Relaxed structures from a DFT study of an O vacancy near the interface of amorphous HfO2 on amorphous InGaZn4O7

They can include metastable forms and reference structures, such as a clean host or a free molecule. Learned potentials proposed many of the starting structures, and made any amorphous part.

A reaction's end (Ga11H2Hf40In11O156Zn44, charge +2), relaxed in r2SCAN:
264
Lattice="11 0 0 0 11 0 0 0 26.5684" pbc="T T T"
O 4.416 8.619 0.101
O 2.978 6.47 0.64
O 10.957 7.129 0.554
In 1.491 2.543 0.863
O 6.779 8.985 0.925
O 9.723 9.507 0.895
Zn 7.346 7.125 1.124
Zn 0.137 10.821 1.062
O 6.184 5.563 1.303
O 1.909 10.008 1.266
Zn 2.885 8.384 1.412
Zn 5.891 1.821 1.463
O 1.299 4.503 1.483
O 5.191 10.997 1.519
In 7.992 10.526 1.603
O 10.86 1.591 2.03
Zn 4.428 6 1.97
Zn 3.332 0.071 2.121
Zn 10.164 7.923 2.195
O 7.793 1.464 2.298
O 2.627 1.859 2.486
Zn 5.545 9.156 2.519
O 5.371 3.285 2.579
O 8.895 4.139 2.681
Zn 6.921 4.382 2.7
Ga 9.295 2.376 2.779
O 8.418 7.265 2.797
O 4.234 7.815 2.842
Zn 1.461 5.189 3.239
O 3.444 5.44 3.619
O 7.048 9.968 3.591
Zn 0.978 1.848 3.728
O 0.101 6.516 3.659
In 3.724 3.226 3.759
O 10.264 9.181 3.92
O 3.978 10.568 3.979
In 9.037 5.714 4.136
Zn 5.772 0.235 4.389
O 1.71 3.535 4.449
O 9.948 1.88 4.517
Zn 8.203 8.69 4.465
O 7.082 4.882 4.628
Ga 3.635 7.079 4.57
O 2.187 8.355 4.568
Zn 10.131 10.945 4.723
Ga 0.4 7.955 4.783
O 5.021 2.058 5.035
O 1.274 0.306 5.093
Ga 2.738 10.036 5.165
Zn 6.359 3.362 5.476
O 8.262 7.198 5.689
O 5.046 7.396 5.703
Zn 1.033 4.681 5.937
O 10.037 4.957 5.878
Zn 9.55 3.063 6.108
Zn 6.513 6.144 6.092
O 8.888 10.4 6.113
O 2.349 6.08 6.308
O 5.997 10.844 6.392
O 0.079 7.931 6.588
Ga 1.181 1.343 6.652
O 7.757 2.421 6.744
Zn 4.667 1.306 6.776
Zn 5.356 8.985 6.758
Ga 7.677 0.505 6.94
O 0.442 2.979 6.938
O 5.348 4.505 6.885
O 3.292 9.504 6.882
In 9.458 6.559 7.338
O 2.849 1.138 7.424
Zn 10.175 9.554 7.361
Zn 3.699 5.282 7.475
Zn 1.977 7.633 7.563
O 0.133 0.256 7.721
O 7.624 5.516 7.996
In 6.589 3.642 8.416
O 6.337 8.338 8.376
O 5.235 2.014 8.515
Ga 2.654 10.444 8.466
Zn 0.627 3.877 8.724
O 7.702 0.266 8.757
O 10.662 5.557 8.769
O 9.4 8.379 8.764
O 2.591 4.129 8.896
O 3.507 6.878 8.866
O 1.493 9.042 8.873
Zn 3.306 2.34 9.204
Ga 0.231 0.905 9.45
Zn 4.623 8.349 9.468
Zn 5.743 0.526 9.615
In 6.709 6.443 9.614
O 4.194 10.241 9.6
O 10.66 2.578 9.819
In 7.708 9.337 9.794
O 2.03 0.747 9.85
O 5.336 4.867 10.05
In 10.948 8.909 10.302
Zn 8.258 1.337 10.426
O 7.363 3.102 10.438
In 3.285 5.482 10.444
O 10.106 10.851 10.401
Ga 10.242 5.893 10.498
O 8.39 6.094 10.919
O 6.035 7.96 10.899
O 4.051 2.072 11.044
O 0.5 7.083 11.13
O 6.891 10.964 11.103
Zn 5.553 3.314 11.346
O 8.915 8.853 11.511
In 3.318 10.956 11.517
Zn 8.378 4.245 11.676
Zn 10.751 2.608 11.763
O 10.37 4.528 11.771
O 1.572 9.763 11.949
O 2.256 4.56 12.072
O 3.684 6.832 12.147
Zn 2.048 7.922 12.195
Zn 9.404 10.599 12.245
O 9.072 1.57 12.309
Zn 2.722 2.638 12.39
Zn 8.208 7.395 12.523
Ga 5.138 7.907 12.593
O 4.677 9.699 12.612
Zn 6.355 10.737 12.94
O 0.987 1.798 12.979
Zn 0.608 5.41 13.037
O 5.098 3.955 13.165
O 3.675 0.916 13.463
O 6.501 6.962 13.475
Zn 3.456 5.112 13.6
O 8.151 4.067 13.65
Zn 1.048 10.833 13.669
O 6.51 1.581 13.788
O 1.367 7.084 13.816
Ga 8.245 2.208 13.857
O 9.508 6.699 13.854
O 10.178 9.966 13.915
Zn 6.398 5.026 14.005
Zn 10.754 8.121 14.302
O 7.121 9.517 14.282
O 2.91 3.187 14.406
Zn 4.04 10.235 14.591
Hf 4.764 2.224 14.667
O 10.912 4.263 14.668
O 4.481 8.176 14.759
O 2.151 9.689 14.889
Hf 1.091 2.644 14.963
O 9.303 1.574 15.229
Hf 9.24 5.293 15.205
O 3.09 5.725 15.44
Hf 8.704 10.228 15.372
Hf 2.566 7.684 15.453
O 0.943 0.817 15.618
Hf 6.467 7.795 15.555
O 7.239 5.744 15.664
O 4.701 0.68 16.025
O 5.102 3.747 16.061
O 8.447 8.268 16.099
H 8.359 3.687 16.245
O 0.598 8.002 16.173
O 7.45 0.459 16.411
O 10.141 10.014 16.742
O 1.789 3.277 16.806
Hf 1.254 10.224 16.848
O 9.764 5.944 17.044
O 5.367 6.603 17.031
O 5.854 9.113 17.001
Hf 3.35 4.602 17.116
Hf 8.666 1.915 17.225
O 2.869 8.773 17.207
H 10.717 4.226 17.285
Hf 6.54 4.789 17.46
Hf 10.078 7.968 17.506
Hf 5.801 0.09 17.621
O 10.375 3.622 17.965
O 1.978 0.612 18.092
O 7.296 3.007 18.224
Hf 4.44 7.958 18.213
O 10.185 1.148 18.314
O 2.925 6.222 18.274
Hf 1.003 2.213 18.534
O 4.869 4.344 18.52
O 0.318 9.348 18.699
O 7.618 0.478 18.825
O 7.669 5.907 18.771
O 8.706 8.697 18.888
O 4.724 9.921 18.96
O 5.138 1.538 19.183
O 2.335 3.797 19.189
O 0.167 6.731 19.186
Hf 9.535 5.212 19.272
Hf 9.396 10.597 19.58
O 5.625 7.469 19.834
Hf 4.206 3.271 20.119
Hf 1.818 5.673 20.068
Hf 7.245 2.036 20.302
O 8.729 3.614 20.274
Hf 7.648 7.732 20.306
Hf 1.132 8.869 20.435
O 0.665 2.01 20.525
Hf 4.393 0.021 20.559
O 2.758 7.58 20.562
O 2.428 10.378 20.614
O 9.001 1.135 20.828
O 10.955 4.691 20.756
O 8.975 6.426 20.955
O 5.946 3.48 21.07
O 10.9 10.403 21.068
O 3.382 1.712 21.203
O 3.537 4.987 21.188
O 8.378 9.553 21.237
O 6.23 0.541 21.368
Hf 10.037 2.753 21.589
Hf 4.702 7.423 21.685
Hf 1.617 0.779 21.915
O 4.73 9.498 21.888
O 10.989 8.006 22.034
O 6.722 8.037 22.163
O 1.416 5.956 22.312
Hf 10.222 5.931 22.52
O 7.888 2.602 22.602
O 5.762 5.918 22.595
Hf 6.614 10.087 22.726
O 1.714 3.199 22.921
Hf 9.936 9.9 22.881
O 10.841 1.182 22.958
Hf 6.55 4.107 22.975
O 1.608 9.748 23.038
Hf 2.913 4.649 23.138
O 10.306 3.976 23.209
O 8.28 5.517 23.446
O 3.583 7.347 23.363
Hf 1.553 7.725 23.48
O 8.315 10.93 23.529
O 4.623 3.501 23.603
O 2.375 0.992 23.842
O 8.873 8.293 23.767
Hf 7.13 7.118 24.103
O 5.759 0.626 24.187
Hf 0.539 2.476 24.526
O 10.956 6.745 24.469
O 6.099 8.931 24.497
Hf 7.762 1.519 24.667
O 2.448 5.699 24.827
O 10.78 9.723 24.782
Hf 4.086 1.911 24.863
O 7.195 3.587 24.95
Zn 9.148 4.158 24.909
O 9.55 2.117 25.11
Hf 1.868 10.436 25.101
O 5.62 6.116 25.218
O 2.14 8.401 25.305
Hf 3.926 7.153 25.465
O 2.42 2.955 25.582
O 10.996 4.129 25.741
Hf 9.86 8.132 25.668
O 3.715 0.057 25.77
O 8.189 7.05 25.913
O 0.823 0.931 26.067
Hf 5.59 10.192 26.074
O 7.328 0.379 26.294
Zn 5.938 4.416 26.268
O 5.153 2.611 26.374
Hf 1.108 5.663 26.415

A reaction's end (Ga11H2Hf40In11O156Zn44, charge +2), relaxed in r2SCAN:
264
Lattice="11 0 0 0 11 0 0 0 26.5684" pbc="T T T"
O 4.396 8.606 0.103
O 10.949 7.117 0.545
O 2.96 6.459 0.634
In 1.515 2.506 0.854
O 6.773 8.974 0.911
O 9.722 9.498 0.876
Zn 7.342 7.116 1.119
Zn 0.16 10.79 1.056
O 6.182 5.554 1.313
Zn 5.895 1.801 1.449
Zn 2.872 8.366 1.421
O 1.879 9.969 1.436
O 1.298 4.47 1.472
O 5.18 10.98 1.525
In 7.991 10.518 1.579
O 10.879 1.575 2.016
Zn 4.424 5.998 1.959
Zn 3.334 0.046 2.162
Zn 10.176 7.924 2.184
O 7.806 1.449 2.294
O 2.644 1.85 2.488
Zn 5.549 9.147 2.512
O 5.399 3.256 2.592
O 8.912 4.125 2.666
Zn 6.938 4.366 2.691
Ga 9.313 2.36 2.758
O 8.43 7.252 2.785
O 4.246 7.802 2.843
Zn 1.471 5.165 3.227
O 3.452 5.426 3.612
O 7.061 9.955 3.582
Zn 0.992 1.833 3.722
O 0.118 6.501 3.653
In 3.742 3.214 3.756
O 10.269 9.162 3.917
O 4.003 10.555 4.012
In 9.059 5.697 4.119
Zn 5.798 0.226 4.39
O 1.725 3.519 4.45
Zn 8.211 8.659 4.429
O 9.964 1.868 4.502
O 7.107 4.869 4.621
Ga 3.65 7.067 4.562
O 2.201 8.338 4.579
Zn 10.141 10.932 4.705
Ga 0.413 7.942 4.776
O 5.039 2.046 5.039
O 1.284 0.289 5.098
Ga 2.746 10.019 5.174
Zn 6.377 3.351 5.464
O 8.28 7.186 5.677
O 5.057 7.38 5.703
Zn 1.052 4.664 5.935
O 10.057 4.942 5.867
Zn 9.568 3.048 6.091
Zn 6.533 6.134 6.076
O 8.918 10.409 6.118
O 2.361 6.065 6.308
O 6.019 10.831 6.398
O 0.096 7.925 6.585
Ga 1.197 1.323 6.656
O 7.777 2.413 6.744
Zn 5.376 8.973 6.746
Zn 4.686 1.293 6.775
Ga 7.697 0.498 6.942
O 0.451 2.957 6.942
O 5.378 4.499 6.878
O 3.295 9.477 6.894
In 9.48 6.545 7.32
O 2.87 1.122 7.424
Zn 10.187 9.544 7.353
Zn 3.725 5.275 7.454
Zn 2.005 7.633 7.553
O 0.179 0.224 7.745
O 7.656 5.505 7.998
In 6.621 3.633 8.405
O 6.362 8.327 8.365
O 5.261 2.009 8.514
Ga 2.668 10.432 8.473
Zn 0.647 3.859 8.722
O 7.727 0.255 8.76
O 10.679 5.54 8.755
O 9.414 8.368 8.763
O 2.613 4.116 8.882
O 3.541 6.869 8.854
O 1.527 9.015 8.906
Zn 3.334 2.332 9.193
Zn 4.646 8.348 9.45
Ga 0.26 0.89 9.467
Zn 5.786 0.515 9.601
In 6.732 6.438 9.606
O 4.227 10.242 9.591
O 10.697 2.563 9.843
In 7.723 9.324 9.798
O 2.063 0.746 9.857
O 5.367 4.859 10.036
In 10.946 8.892 10.294
Zn 8.303 1.331 10.433
O 7.401 3.091 10.436
In 3.317 5.47 10.419
O 10.127 10.845 10.421
Ga 10.242 5.877 10.476
O 8.401 6.084 10.928
O 6.064 7.969 10.885
O 4.076 2.081 11.046
O 0.504 7.063 11.133
O 6.929 10.967 11.111
Zn 5.593 3.315 11.333
O 8.936 8.832 11.516
In 3.367 10.978 11.508
Zn 8.405 4.231 11.69
Zn 10.788 2.606 11.791
O 10.393 4.524 11.758
O 1.616 9.779 11.93
O 2.287 4.578 12.058
O 3.72 6.84 12.126
Zn 2.096 7.94 12.132
O 9.113 1.564 12.337
Zn 9.391 10.579 12.259
Zn 2.751 2.653 12.382
Zn 8.233 7.377 12.545
Ga 5.166 7.929 12.574
O 4.699 9.719 12.6
Zn 6.377 10.742 12.945
O 1.019 1.801 13.038
Zn 0.635 5.504 12.962
O 5.155 3.966 13.143
O 3.702 0.939 13.483
O 6.499 6.969 13.475
Zn 3.522 5.162 13.562
Zn 1.067 10.811 13.589
O 8.197 4.05 13.668
O 6.555 1.57 13.815
O 1.389 7.178 13.768
Ga 8.285 2.197 13.881
O 9.509 6.705 13.905
O 10.175 10.002 13.939
Zn 6.442 5.025 14.018
Zn 10.748 8.144 14.339
O 7.135 9.507 14.271
O 2.983 3.252 14.369
O 0.004 4.351 14.591
Zn 4.038 10.267 14.615
Hf 4.821 2.248 14.673
O 4.47 8.24 14.753
Hf 1.181 2.824 14.954
O 2.1 9.818 14.962
Hf 9.278 5.267 15.245
O 9.323 1.6 15.296
O 3.104 5.774 15.41
Hf 2.554 7.718 15.426
Hf 8.672 10.179 15.431
H 10.734 0.99 15.514
Hf 6.462 7.791 15.553
O 0.72 0.961 15.689
O 7.265 5.773 15.652
O 4.728 0.718 16.037
O 5.135 3.781 16.036
O 0.62 7.883 16.171
O 8.412 8.271 16.151
H 8.252 3.71 16.26
O 7.494 0.446 16.465
O 10.23 9.932 16.674
O 1.857 3.326 16.786
O 9.731 5.942 17.048
O 5.354 6.599 17.008
O 5.854 9.123 16.999
Hf 1.284 10.219 16.953
Hf 3.382 4.683 17.121
O 2.879 8.805 17.194
Hf 8.712 1.982 17.345
Hf 6.565 4.789 17.447
Hf 10.122 7.922 17.532
Hf 5.819 0.108 17.639
O 1.962 0.71 18.028
O 10.211 3.46 18.014
Hf 4.455 7.975 18.203
O 10.2 0.977 18.297
O 7.285 3.031 18.291
O 2.943 6.275 18.289
Hf 0.911 2.314 18.492
O 4.876 4.353 18.506
O 0.425 9.271 18.688
O 7.683 5.904 18.752
O 7.592 0.513 18.876
O 8.749 8.698 18.908
O 4.734 9.932 18.969
O 0.134 6.659 19.131
O 5.128 1.548 19.193
O 2.308 3.837 19.171
Hf 9.562 5.098 19.165
Hf 9.345 10.607 19.62
O 5.608 7.445 19.823
Hf 4.178 3.285 20.097
Hf 1.782 5.683 20.068
Hf 7.654 7.688 20.283
Hf 7.212 2.065 20.366
O 8.657 3.654 20.388
O 0.643 2.027 20.486
Hf 1.151 8.911 20.491
Hf 4.393 0.039 20.567
O 2.72 7.583 20.604
O 2.42 10.432 20.591
O 10.944 4.662 20.721
O 8.982 1.159 20.856
O 8.97 6.407 20.935
O 5.887 3.492 21.097
O 10.868 10.418 21.058
O 3.374 1.741 21.194
O 3.502 4.982 21.194
O 8.338 9.549 21.261
O 6.209 0.54 21.4
Hf 10.038 2.77 21.574
Hf 4.685 7.41 21.682
Hf 1.604 0.832 21.888
O 4.719 9.486 21.874
O 10.958 7.997 22.03
O 6.71 8.004 22.146
O 1.371 5.93 22.304
Hf 10.176 5.923 22.493
O 7.794 2.561 22.645
O 5.723 5.914 22.616
Hf 6.611 10.047 22.711
O 1.661 3.162 22.893
Hf 9.911 9.897 22.875
O 10.832 1.173 22.961
Hf 6.504 4.105 22.998
O 1.59 9.72 22.972
Hf 2.865 4.619 23.131
O 10.266 3.97 23.205
O 8.246 5.508 23.448
O 3.557 7.334 23.356
Hf 1.522 7.696 23.47
O 8.291 10.916 23.542
O 4.579 3.499 23.621
O 2.421 0.965 23.788
O 8.84 8.293 23.771
Hf 7.104 7.108 24.105
O 5.718 0.622 24.216
Hf 0.484 2.478 24.532
O 10.926 6.738 24.461
O 6.07 8.922 24.487
Hf 7.728 1.517 24.653
O 2.413 5.695 24.814
O 10.777 9.703 24.754
Hf 4.072 1.89 24.866
Zn 9.105 4.17 24.914
O 7.162 3.587 24.975
Hf 1.852 10.433 25.014
O 9.516 2.111 25.118
O 5.597 6.113 25.232
O 2.131 8.415 25.282
O 2.372 2.947 25.55
Hf 3.901 7.149 25.456
O 10.949 4.134 25.733
Hf 9.844 8.119 25.656
O 3.666 0.042 25.792
O 8.18 7.027 25.909
O 0.821 0.897 26.042
Hf 5.557 10.186 26.072
O 7.287 0.384 26.3
Zn 5.906 4.41 26.284
O 5.099 2.615 26.396
Hf 1.087 5.64 26.414

A reaction's end (Ga11H2Hf40In11O156Zn44, charge +2), relaxed in r2SCAN:
264
Lattice="11 0 0 0 11 0 0 0 26.5684" pbc="T T T"
O 4.373 8.568 0.131
O 10.946 7.089 0.534
O 2.946 6.423 0.635
In 1.519 2.451 0.859
O 6.756 8.934 0.927
O 9.716 9.467 0.853
Zn 0.168 10.745 1.042
Zn 7.342 7.079 1.122
O 6.173 5.523 1.33
Zn 2.851 8.323 1.446
Zn 5.898 1.756 1.466
O 1.271 4.421 1.46
O 1.85 9.916 1.525
In 7.987 10.471 1.588
O 5.164 10.94 1.552
O 10.877 1.532 2.012
Zn 4.412 5.972 1.966
Zn 10.175 7.893 2.172
Zn 3.32 10.997 2.194
O 7.808 1.402 2.307
O 2.64 1.81 2.499
Zn 5.539 9.094 2.534
O 5.401 3.209 2.61
O 8.906 4.085 2.662
Zn 6.933 4.327 2.698
Ga 9.312 2.321 2.758
O 8.432 7.218 2.782
O 4.227 7.759 2.866
Zn 1.456 5.115 3.217
O 3.436 5.377 3.607
O 0.115 6.464 3.648
O 7.049 9.915 3.591
Zn 0.985 1.788 3.729
In 3.735 3.176 3.765
O 10.259 9.125 3.91
O 3.991 10.52 4.043
In 9.059 5.66 4.111
Zn 5.787 0.195 4.392
Zn 8.213 8.628 4.435
O 9.962 1.832 4.504
O 1.713 3.478 4.452
O 7.109 4.825 4.628
Ga 3.619 7.006 4.587
O 2.189 8.301 4.588
Zn 10.138 10.894 4.705
Ga 0.402 7.907 4.772
O 1.263 0.248 5.118
O 5.025 2.011 5.055
Ga 2.728 9.978 5.193
Zn 6.371 3.311 5.468
O 8.283 7.148 5.672
O 5.05 7.327 5.7
Zn 1.051 4.627 5.935
O 10.059 4.902 5.857
Zn 9.56 3.013 6.095
Zn 6.533 6.091 6.072
O 8.913 10.36 6.114
O 2.367 6.035 6.292
O 6.003 10.795 6.397
O 0.094 7.896 6.587
Ga 1.176 1.288 6.674
O 7.768 2.364 6.744
Zn 5.368 8.934 6.713
Zn 4.669 1.255 6.79
Ga 7.689 0.448 6.935
O 5.364 4.452 6.891
O 3.273 9.425 6.913
O 0.445 2.929 6.96
In 9.487 6.506 7.306
O 2.852 1.076 7.429
Zn 10.185 9.514 7.366
Zn 3.715 5.242 7.465
Zn 1.998 7.609 7.563
O 0.14 0.211 7.771
O 7.666 5.437 7.957
O 6.36 8.285 8.317
In 6.603 3.571 8.407
O 5.229 1.958 8.544
Ga 2.657 10.402 8.491
Zn 0.655 3.829 8.743
O 10.72 5.532 8.728
O 7.71 0.199 8.751
O 3.544 6.832 8.842
O 9.419 8.349 8.782
O 2.618 4.097 8.906
O 1.504 8.996 8.932
Zn 3.32 2.306 9.222
Zn 4.639 8.328 9.4
Ga 0.247 0.878 9.493
In 6.718 6.41 9.521
Zn 5.805 0.453 9.594
O 4.221 10.216 9.598
In 7.725 9.279 9.804
O 2.051 0.724 9.863
O 10.706 2.552 9.89
O 5.394 4.826 10.067
In 10.923 8.906 10.335
Zn 8.324 1.277 10.447
O 7.377 3.007 10.406
In 3.342 5.447 10.448
Ga 10.27 5.882 10.442
O 10.082 10.874 10.466
O 8.415 6.117 10.825
O 6.119 7.96 10.816
O 3.997 2.099 11.105
O 6.958 10.926 11.121
O 0.499 7.063 11.157
Zn 5.572 3.265 11.387
Zn 8.386 4.254 11.516
O 8.952 8.816 11.548
In 3.361 10.995 11.53
O 10.379 4.524 11.722
Zn 10.744 2.608 11.851
O 1.583 9.823 11.944
O 3.716 6.909 12.027
O 2.279 4.609 12.091
Zn 2.123 7.991 12.099
Zn 9.296 10.569 12.31
Ga 5.176 7.959 12.441
O 9.103 1.548 12.463
Zn 2.669 2.659 12.461
Zn 8.246 7.3 12.505
O 4.694 9.714 12.549
Zn 0.638 5.579 12.919
Zn 6.312 10.792 12.96
O 0.93 1.782 13.163
O 5.036 3.992 13.172
O 8.036 4.206 13.424
O 3.739 0.912 13.534
O 6.444 7.032 13.451
O 6.474 1.655 13.637
Zn 1.007 10.811 13.587
Zn 3.372 5.088 13.712
Ga 8.162 2.381 13.829
O 1.415 7.31 13.758
Zn 6.345 5.103 13.945
O 9.501 6.625 13.854
O 10.156 9.974 13.987
Zn 10.701 8.057 14.328
O 7.084 9.532 14.278
O 2.861 3.164 14.409
O 0.167 4.546 14.566
Hf 4.76 2.341 14.688
Zn 3.992 10.352 14.731
O 4.397 8.39 14.852
Hf 0.971 2.807 15.073
O 1.981 10.043 15.096
Hf 9.276 5.105 15.158
O 9.205 2.88 15.333
Hf 8.7 10.016 15.434
O 3.019 5.889 15.467
Hf 2.498 7.827 15.461
Hf 6.431 7.835 15.485
O 7.238 5.669 15.611
H 6.793 2.179 15.727
H 6.567 2.864 15.929
O 4.941 3.96 16.042
O 4.862 0.809 16.073
O 8.395 8.149 16.107
O 0.274 1.287 16.192
O 0.54 7.96 16.172
O 7.817 0.599 16.261
O 1.921 3.377 16.784
O 10.073 9.927 16.87
O 9.661 5.851 16.97
O 5.361 6.755 16.969
O 5.997 9.251 16.953
Hf 1.127 10.354 17.019
Hf 3.36 4.75 17.151
O 2.838 8.873 17.238
Hf 9.105 1.985 17.283
Hf 6.542 5.029 17.488
Hf 6.009 0.199 17.593
Hf 10.099 7.827 17.57
O 7.805 3.496 17.713
O 2.149 0.675 18.043
O 10.426 3.46 18.007
Hf 4.476 8.125 18.16
Hf 1.086 2.286 18.435
O 2.977 6.352 18.366
O 10.399 0.953 18.526
O 4.936 4.412 18.531
O 0.424 9.217 18.744
O 7.764 0.735 18.757
O 7.689 6.064 18.784
O 8.727 8.697 18.913
O 4.853 10.063 18.888
O 0.082 6.556 19.042
Hf 9.508 4.994 19.084
O 5.338 1.63 19.235
O 2.387 3.863 19.165
Hf 9.402 10.578 19.619
O 5.573 7.515 19.805
Hf 1.775 5.686 20.045
Hf 4.259 3.337 20.109
O 8.675 3.509 20.281
Hf 7.658 7.669 20.294
Hf 4.445 0.049 20.544
Hf 7.235 1.99 20.532
O 0.773 2.054 20.492
Hf 1.191 8.946 20.542
O 2.481 10.453 20.576
O 10.913 4.639 20.678
O 2.675 7.559 20.692
O 8.943 6.341 20.943
O 9.008 1.075 20.962
O 5.963 3.546 21.105
O 10.902 10.431 21.072
O 3.46 1.757 21.166
O 3.526 5.001 21.204
O 8.366 9.511 21.278
O 6.24 0.465 21.438
Hf 10.141 2.721 21.499
Hf 4.667 7.377 21.671
O 4.72 9.471 21.841
Hf 1.673 0.847 21.881
O 10.947 7.979 22.018
O 6.696 7.972 22.161
O 1.348 5.877 22.297
Hf 10.173 5.871 22.459
O 5.712 5.895 22.624
O 7.683 2.491 22.668
Hf 9.881 9.899 22.849
Hf 6.593 9.976 22.77
O 1.681 3.13 22.907
O 1.643 9.675 22.929
O 10.884 1.156 22.951
O 10.24 3.905 23.146
Hf 6.486 4.1 23.051
Hf 2.869 4.608 23.13
O 3.553 7.288 23.358
Hf 1.512 7.66 23.448
O 8.239 5.468 23.47
O 4.571 3.471 23.638
O 8.269 10.89 23.565
O 2.495 0.92 23.762
O 8.796 8.297 23.784
Hf 7.096 7.073 24.119
O 5.697 0.565 24.243
O 10.911 6.714 24.442
Hf 0.468 2.453 24.532
O 6.017 8.865 24.516
Hf 7.703 1.485 24.677
O 10.795 9.661 24.707
O 2.405 5.663 24.817
Hf 4.07 1.857 24.887
Zn 9.099 4.146 24.897
O 7.166 3.556 25.008
Hf 1.857 10.398 24.962
O 9.507 2.074 25.102
O 5.586 6.065 25.238
O 2.134 8.391 25.263
Hf 3.893 7.123 25.459
O 2.358 2.903 25.559
Hf 9.841 8.094 25.634
O 10.931 4.12 25.694
O 3.639 0.013 25.827
O 8.178 6.999 25.913
O 0.819 0.848 26.016
Hf 5.527 10.151 26.107
O 7.265 0.349 26.322
Zn 5.9 4.376 26.312
O 5.103 2.579 26.416
Hf 1.077 5.606 26.413
